Relaxed surfaces of CoNi2Si6 (C2/c)

Miller indices refer to the conventional cell with roughly a = 6.5 Å, b = 11.3 Å, c = 6.5 Å, beta = 109.5°. A slab's termination, or an adsorbate's site, needn't be the most stable one. Unless it was free, the lattice is the bulk crystal's, which may come from another functional.

A (001) slab (4 Co, 8 Ni and 24 Si atoms), relaxed in PBEsol:
36
Lattice="6.549 0 0 3.2745 5.6633 0 0 0 24.8279" pbc="T T F"
Si 2.766 0.942 7.078
Si 5.998 2.814 7.079
Si 9.263 4.746 7.078
Ni 1.644 2.831 7.74
Ni 4.915 4.723 7.731
Co 4.916 0.949 7.776
Si 7.089 0.944 8.514
Si 3.83 2.831 8.514
Si 7.103 4.727 8.531
Si 4.898 0.923 10.041
Si 4.938 4.721 10.046
Si 8.181 2.842 10.052
Ni 0.55 0.937 10.847
Ni 3.822 2.841 10.849
Co 7.093 4.706 10.854
Si 2.747 0.926 11.67
Si 6.012 2.837 11.657
Si 9.253 4.723 11.66
Si 0.574 0.941 13.168
Si 3.815 2.826 13.171
Si 7.08 4.737 13.158
Co 2.734 0.957 13.974
Ni 6.005 2.822 13.979
Ni 9.277 4.726 13.981
Si 4.889 0.942 14.782
Si 1.646 2.821 14.776
Si 4.928 4.741 14.787
Si 2.724 0.937 16.297
Si 5.997 2.833 16.314
Si 2.738 4.719 16.314
Ni 4.912 0.94 17.096
Ni 8.183 2.833 17.088
Co 4.911 4.714 17.052
Si 0.564 0.917 17.75
Si 3.829 2.849 17.749
Si 7.061 4.722 17.75

A (100) slab (8 Co, 16 Ni and 48 Si atoms), relaxed in PBEsol:
72
Lattice="6.5415 0 0 0 11.3266 0 0 0 24.8721" pbc="T T F"
Si 1.636 0.95 7.068
Si 4.889 2.87 7.102
Si 1.635 4.756 7.133
Si 4.906 6.571 7.133
Si 1.618 8.457 7.102
Si 4.907 10.377 7.068
Ni 3.817 0.936 7.752
Ni 0.539 2.819 7.762
Co 3.797 4.71 7.807
Co 0.526 6.617 7.807
Ni 3.81 8.508 7.762
Ni 0.547 10.391 7.752
Si 2.723 2.824 8.534
Si 5.986 4.72 8.532
Si 2.715 6.607 8.532
Si 5.993 8.503 8.534
Si 5.985 0.938 8.555
Si 2.714 10.388 8.555
Si 3.813 0.925 10.092
Si 0.529 2.82 10.079
Si 3.812 4.722 10.057
Si 0.541 6.604 10.057
Si 3.8 8.506 10.079
Si 0.542 10.402 10.092
Co 5.986 0.954 10.873
Ni 2.718 2.839 10.871
Ni 5.99 4.723 10.876
Ni 2.72 6.604 10.876
Ni 5.989 8.488 10.871
Co 2.716 10.372 10.873
Si 1.622 0.928 11.665
Si 4.908 2.825 11.678
Si 1.627 4.723 11.703
Si 4.897 6.604 11.703
Si 1.637 8.501 11.678
Si 4.893 10.398 11.665
Si 5.995 0.94 13.169
Si 2.714 2.838 13.194
Si 6 4.735 13.207
Si 2.729 6.592 13.207
Si 5.985 8.488 13.194
Si 2.724 10.386 13.169
Ni 1.632 0.941 13.996
Ni 4.904 2.824 14.001
Co 1.636 4.709 13.999
Co 4.906 6.617 13.999
Ni 1.633 8.502 14.001
Ni 4.902 10.386 13.996
Si 3.81 0.941 14.815
Si 0.551 2.843 14.793
Si 3.809 4.738 14.781
Si 0.538 6.588 14.781
Si 3.822 8.483 14.793
Si 0.54 10.386 14.815
Si 1.636 0.943 16.34
Si 4.899 2.84 16.338
Si 1.637 4.725 16.318
Si 4.908 6.602 16.318
Si 1.628 8.487 16.338
Si 4.907 10.383 16.34
Co 3.825 0.953 17.065
Ni 0.541 2.845 17.11
Ni 3.805 4.728 17.12
Ni 0.534 6.599 17.12
Ni 3.812 8.482 17.11
Co 0.554 10.373 17.065
Si 5.987 0.907 17.739
Si 2.716 10.419 17.739
Si 2.733 2.794 17.771
Si 5.986 4.713 17.804
Si 2.715 6.613 17.804
Si 6.004 8.533 17.771

A (13-1) slab (8 Co, 16 Ni and 48 Si atoms), relaxed in PBEsol:
72
Lattice="7.5566 0 0 -1.8794 9.8154 0 0 0 24.8448" pbc="T T F"
Si 0.942 2.74 7.094
Si 4.709 2.72 7.058
Si -0.916 6.005 7.129
Si 2.793 5.967 7.091
Si 0.913 9.227 7.094
Si 4.75 9.241 7.092
Ni 2.832 1.615 7.743
Ni 2.834 8.168 7.739
Ni 6.598 1.622 7.752
Co 0.942 4.884 7.793
Ni 4.712 4.893 7.751
Co -0.949 8.17 7.808
Si 0.94 0.534 8.525
Si 4.713 0.529 8.538
Si 6.611 3.807 8.518
Si 0.941 7.066 8.529
Si 4.722 7.073 8.515
Si 2.822 3.798 8.553
Si 2.847 1.638 10.081
Si 6.581 1.609 10.076
Si 0.96 4.885 10.058
Si 4.698 4.876 10.069
Si -0.949 8.169 10.063
Si 2.834 8.183 10.062
Ni 6.603 3.799 10.849
Ni 4.717 7.068 10.849
Ni 0.935 0.539 10.861
Co 4.713 0.525 10.862
Co 2.83 3.808 10.883
Ni 0.947 7.082 10.869
Si 0.951 2.726 11.655
Si 4.703 2.698 11.662
Si -0.948 5.983 11.667
Si 2.834 5.974 11.673
Si 0.96 9.272 11.662
Si 4.707 9.26 11.677
Si 0.919 0.518 13.183
Si 4.729 0.531 13.168
Si 2.827 3.808 13.178
Si 6.602 3.816 13.172
Si 0.928 7.064 13.19
Si 4.733 7.092 13.183
Ni 0.932 2.709 13.976
Ni 4.719 2.723 13.996
Co -0.951 5.982 13.962
Ni 2.833 5.991 13.996
Ni 0.944 9.251 13.984
Co 4.722 9.265 13.983
Si 2.828 1.621 14.782
Si 6.602 1.607 14.783
Si 0.92 4.905 14.786
Si 4.738 4.914 14.775
Si -0.968 8.152 14.764
Si 2.855 8.181 14.769
Si 0.938 2.724 16.316
Si 4.714 2.717 16.33
Si -0.942 5.992 16.291
Si 2.825 5.984 16.326
Si 0.94 9.256 16.32
Si 4.723 9.261 16.306
Co 2.829 1.62 17.037
Ni 6.602 1.622 17.106
Co 0.938 4.906 17.052
Ni 4.724 4.897 17.094
Ni -0.953 8.176 17.102
Ni 2.838 8.168 17.093
Si 2.795 3.785 17.716
Si 4.686 0.549 17.753
Si 0.966 0.563 17.751
Si 6.643 3.823 17.754
Si 0.937 7.05 17.751
Si 4.727 7.07 17.787

A (13-3) slab (12 Co, 24 Ni and 72 Si atoms), relaxed in PBEsol:
108
Lattice="11.339 0 0 -3.7917 10.6827 0 0 0 23.4823" pbc="T T F"
Ni 0.933 1.342 6.996
Co 4.718 1.328 7.044
Ni 8.502 1.337 7.001
Si 2.854 2.748 6.98
Si 6.585 2.733 6.988
Si -0.956 2.783 6.979
Si 6.607 5.236 6.984
Si -0.933 5.278 6.992
Si 2.794 5.262 6.982
Co 0.937 6.689 7.035
Ni 4.721 6.665 7.018
Ni 8.481 6.681 6.999
Si -0.945 8.089 6.971
Si 2.822 8.086 6.994
Si 6.591 8.113 6.995
Si -0.944 10.605 6.978
Si 2.798 10.6 6.989
Si 6.594 10.591 6.988
Si 0.908 2.692 8.833
Si 8.52 2.676 8.845
Si 8.514 5.335 8.84
Si 0.912 5.355 8.836
Si 0.933 8.007 8.831
Si 8.466 8.023 8.842
Si -2.862 10.679 8.838
Si 4.727 10.672 8.841
Si 4.718 0.026 8.863
Si 4.716 2.637 8.859
Si 4.714 5.336 8.865
Si 4.733 8.009 8.875
Co -0.961 4.014 8.981
Ni 2.817 4.001 8.983
Ni 6.616 3.999 8.991
Ni -0.967 9.343 8.979
Ni 2.826 9.349 8.997
Co 6.603 9.357 8.988
Ni 0.94 1.345 10.737
Ni 8.488 6.676 10.743
Si 2.85 0.006 10.824
Si 6.59 0.01 10.833
Co 4.724 1.338 10.77
Ni 8.497 1.332 10.75
Si -0.957 2.7 10.82
Si 2.847 2.652 10.816
Si 6.598 2.659 10.829
Si -0.951 5.328 10.812
Si 2.831 5.349 10.818
Si 6.588 5.354 10.828
Ni 0.938 6.69 10.757
Co 4.707 6.661 10.752
Si -0.96 8.015 10.827
Si 2.845 7.999 10.83
Si 6.578 8.01 10.804
Si 6.6 10.681 10.81
Si -2.832 10.674 12.649
Si 8.497 0.003 12.672
Si 0.914 2.685 12.653
Si 4.719 2.669 12.655
Si 8.52 2.675 12.679
Co -0.949 4.023 12.73
Ni 2.821 3.995 12.725
Ni 6.609 4.008 12.739
Si 0.928 5.335 12.665
Si 8.51 5.33 12.654
Si 4.709 5.356 12.67
Si -2.84 8.025 12.653
Si 0.912 8.033 12.667
Si 4.716 7.985 12.662
Co -0.966 9.346 12.713
Ni 2.819 9.34 12.746
Ni 6.601 9.352 12.732
Si 0.909 10.678 12.658
Ni 0.932 1.335 14.485
Ni 4.725 1.342 14.503
Co 8.495 1.327 14.494
Ni 0.941 6.683 14.499
Co 4.72 6.67 14.502
Ni 8.482 6.685 14.491
Si 6.62 0.005 14.644
Si 10.371 0.012 14.642
Si 6.631 2.661 14.64
Si 10.364 2.675 14.607
Si -0.955 5.348 14.617
Si 2.847 5.329 14.647
Si 6.583 5.349 14.642
Si -0.957 8.047 14.623
Si 2.85 7.992 14.649
Si 6.578 8.008 14.638
Si -0.959 10.658 14.619
Si 2.826 2.677 14.651
Co 2.822 3.996 16.447
Co -0.959 9.356 16.438
Si 0.961 0.084 16.493
Si 4.703 0.079 16.504
Si 8.503 0.093 16.494
Si 0.936 2.598 16.488
Si 4.703 2.595 16.512
Si 8.506 2.571 16.488
Ni -0.962 4.019 16.464
Ni 6.616 4.003 16.483
Si 0.964 5.422 16.501
Si 4.692 5.406 16.49
Si 8.49 5.448 16.499
Si 0.904 7.937 16.503
Si 4.715 7.901 16.503
Si 8.512 7.951 16.494
Ni 2.825 9.343 16.486
Ni 6.596 9.347 16.482

A (010) slab (4 Co, 8 Ni and 24 Si atoms), relaxed in PBEsol with the first 12 atoms held:
36
Lattice="6.549 0 0 2.1819 6.1669 0 0 0 23.4823" pbc="T T F"
Si 6.008 0.778 10.795
Ni 3.82 1.542 10.788
Si 1.632 2.306 10.795
Si 3.824 3.861 10.802
Ni 1.636 4.625 10.809
Si 5.998 5.389 10.802
Si 2.741 0.763 12.702
Ni 0.545 1.542 12.694
Si 4.899 2.321 12.702
Si 7.07 3.858 12.69
Co 4.911 4.625 12.673
Si 2.752 5.392 12.69
Si 6.09 0.802 6.997
Ni 3.82 1.542 7.01
Si 1.55 2.281 6.997
Si 3.87 3.922 6.966
Co 1.636 4.625 7.043
Si 5.952 5.328 6.966
Si 2.707 0.777 8.844
Si 4.933 2.307 8.844
Si 7.116 3.847 8.849
Si 2.706 5.403 8.849
Co 0.545 1.542 8.991
Ni 4.911 4.625 8.963
Co 3.82 1.542 14.512
Ni 1.636 4.625 14.515
Si 5.981 0.782 14.626
Si 1.659 2.302 14.626
Si 3.84 3.843 14.596
Si 5.982 5.407 14.596
Si 2.808 0.822 16.494
Ni 0.545 1.542 16.467
Si 4.832 2.261 16.494
Si 7.159 3.907 16.503
Ni 4.911 4.625 16.465
Si 2.663 5.344 16.503

A (101) slab (12 Co, 24 Ni and 72 Si atoms), relaxed in PBEsol:
108
Lattice="10.6892 0 0 0 11.3266 0 0 0 23.4994" pbc="T T F"
Ni 1.331 0.936 7.014
Si 5.257 2.827 6.997
Si 8.086 2.804 6.997
Si 10.601 2.836 6.997
Si 2.742 2.859 6.997
Ni 6.675 4.728 7.014
Si 2.729 6.579 7.002
Si 5.222 6.598 6.995
Si 8.111 6.61 6.983
Si 10.617 6.591 6.987
Ni 1.326 8.506 7.008
Ni 6.67 8.484 7.008
Si 2.767 10.38 6.983
Si 5.272 10.399 6.987
Si 8.074 10.411 7.002
Si 10.567 10.391 6.995
Co 6.665 0.952 7.05
Co 1.321 4.712 7.05
Si 5.354 0.948 8.849
Si 0.01 4.715 8.849
Si 5.325 8.477 8.848
Si 10.67 8.513 8.848
Si 2.652 0.944 8.869
Si 8 0.924 8.851
Si 10.673 0.921 8.873
Si 2.656 4.739 8.851
Si 5.328 4.742 8.873
Si 7.997 4.72 8.869
Si 2.67 8.484 8.85
Si 8.015 8.506 8.85
Ni 3.998 2.83 9.002
Ni 9.343 2.833 9.002
Co 3.992 6.616 8.99
Ni 9.348 6.606 8.993
Ni 4.003 10.384 8.993
Co 9.336 10.374 8.99
Ni 6.664 0.938 10.775
Co 1.331 0.954 10.754
Si 0.001 2.824 10.836
Si 2.65 2.825 10.835
Si 5.346 2.839 10.836
Si 7.994 2.838 10.835
Ni 1.319 4.725 10.775
Co 6.676 4.709 10.754
Si 2.672 6.604 10.809
Si 5.344 6.589 10.802
Si 7.999 6.591 10.844
Ni 1.323 8.487 10.752
Ni 6.668 8.503 10.752
Si 0 10.401 10.802
Si 2.654 10.399 10.844
Si 8.017 10.386 10.809
Si 10.661 6.604 10.85
Si 5.317 10.386 10.85
Si 0.005 0.94 12.649
Si 5.35 4.723 12.649
Si 2.667 0.927 12.655
Si 5.322 0.926 12.697
Si 7.994 0.941 12.69
Ni 3.998 2.839 12.748
Ni 9.343 2.824 12.748
Si 2.65 4.723 12.69
Si 8.012 4.736 12.655
Si 10.667 4.737 12.697
Ni 4.003 6.601 12.724
Co 9.335 6.618 12.745
Si 2.672 8.501 12.664
Si 5.32 8.503 12.663
Si 8.016 8.489 12.664
Si 10.665 8.487 12.663
Co 3.99 10.372 12.745
Ni 9.347 10.388 12.724
Ni 1.318 0.942 14.506
Co 6.674 0.953 14.51
Co 1.33 4.71 14.51
Ni 6.663 4.721 14.506
Ni 1.323 8.496 14.497
Ni 6.668 8.494 14.497
Si 2.652 2.843 14.649
Si 7.996 2.821 14.649
Si 2.666 6.588 14.648
Si 8.014 6.607 14.631
Si 10.683 6.585 14.626
Si 2.669 10.383 14.631
Si 5.338 10.405 14.626
Si 8.01 10.402 14.648
Si 5.341 2.813 14.651
Si 10.685 2.85 14.651
Si 5.312 6.611 14.65
Si 10.657 10.379 14.65
Co 4.001 6.615 16.449
Co 9.346 10.375 16.449
Si 0.05 0.927 16.512
Si 2.555 0.947 16.516
Si 5.444 0.935 16.505
Si 7.937 0.915 16.498
Ni 3.996 2.82 16.491
Ni 9.34 2.843 16.491
Si 0.099 4.728 16.505
Si 2.592 4.748 16.498
Si 5.394 4.736 16.512
Si 7.899 4.717 16.516
Ni 9.335 6.599 16.486
Si 0.065 8.499 16.502
Si 2.58 8.467 16.502
Si 5.41 8.491 16.502
Si 7.924 8.522 16.502
Ni 3.991 10.391 16.486

A (33-1) slab (12 Co, 24 Ni and 72 Si atoms), relaxed in PBEsol:
108
Lattice="6.5418 0 0 -0.0016 18.5006 0 0 0 23.5143" pbc="T T F"
Si 2.054 0.833 7.007
Ni 4.324 1.533 7.011
Si 0.05 2.269 7.025
Si 4.241 3.917 6.988
Co 6.48 4.597 7.046
Si 2.164 5.354 7.002
Si 6.493 6.952 6.993
Si 4.405 8.42 6.994
Si 2.149 10.036 6.999
Ni 4.392 10.807 7.032
Si 0.099 11.521 6.991
Si 4.338 13.167 7.005
Ni 0.04 13.898 7.032
Si 2.289 14.609 6.99
Si 6.476 16.258 7.02
Ni 2.195 16.975 7.016
Si 4.463 17.679 7.009
Co 2.178 7.699 7.056
Si 5.427 5.382 8.841
Si 1.092 8.463 8.84
Si 5.454 0.763 8.862
Si 3.231 2.311 8.857
Si 1.037 3.844 8.852
Si 3.252 6.943 8.853
Si 5.457 10.012 8.88
Si 3.29 11.561 8.877
Si 1.103 13.104 8.883
Si 5.485 14.67 8.899
Si 3.298 16.203 8.859
Si 1.074 17.748 8.875
Co 1.075 1.543 9.017
Ni 3.234 4.626 9.007
Ni 5.446 7.699 9.001
Ni 1.103 10.784 8.989
Ni 3.29 13.883 8.991
Co 5.454 16.965 9.01
Si 2.164 0.779 10.832
Ni 4.343 1.553 10.767
Si 6.525 2.318 10.823
Ni 6.499 4.635 10.778
Si 2.149 5.395 10.849
Ni 2.159 7.707 10.771
Si 2.2 10.022 10.83
Co 4.365 10.785 10.754
Si 6.531 11.567 10.829
Si 4.409 13.087 10.82
Co 0.035 13.868 10.768
Si 2.191 14.64 10.835
Si 0.01 16.172 10.815
Ni 2.2 16.959 10.768
Si 4.379 17.731 10.83
Si 4.32 3.868 10.861
Si 6.511 6.946 10.861
Si 4.356 8.485 10.853
Si 5.425 0.77 12.684
Ni 1.062 1.543 12.746
Si 3.252 2.33 12.699
Si 1.071 3.861 12.68
Co 3.227 4.633 12.747
Si 5.394 5.415 12.695
Si 3.273 6.934 12.686
Si 1.062 8.48 12.685
Si 5.448 10.016 12.661
Ni 1.103 10.794 12.743
Si 3.293 11.556 12.653
Si 1.113 13.106 12.665
Ni 3.305 13.866 12.736
Si 5.484 14.633 12.653
Si 3.279 16.183 12.691
Ni 5.461 16.949 12.747
Si 1.098 17.722 12.682
Co 5.439 7.717 12.76
Co 4.35 1.537 14.504
Ni 6.514 4.619 14.523
Ni 2.16 7.717 14.525
Ni 4.358 10.803 14.513
Ni 0.028 13.876 14.507
Co 2.187 16.958 14.497
Si 2.188 0.753 14.64
Si 4.319 3.832 14.615
Si 2.159 5.398 14.631
Si 6.514 6.94 14.638
Si 4.347 8.49 14.634
Si 6.506 2.298 14.656
Si 2.17 10.038 14.675
Si 0.01 11.559 14.662
Si 4.377 13.12 14.673
Si 2.225 14.657 14.663
Si 0.032 16.191 14.657
Si 4.35 17.739 14.652
Si 5.341 0.823 16.505
Ni 1.067 1.527 16.498
Si 3.327 2.243 16.494
Si 0.973 3.892 16.524
Ni 3.222 4.604 16.482
Si 5.466 5.334 16.509
Si 3.164 6.98 16.523
Ni 5.412 7.694 16.483
Si 1.113 8.465 16.516
Si 5.399 10.081 16.521
Co 1.084 10.802 16.458
Si 3.311 11.55 16.521
Si 1.098 13.147 16.513
Co 3.324 13.905 16.469
Si 5.562 14.584 16.526
Si 3.212 16.233 16.489
Ni 5.48 16.968 16.503
Si 1.208 17.669 16.507
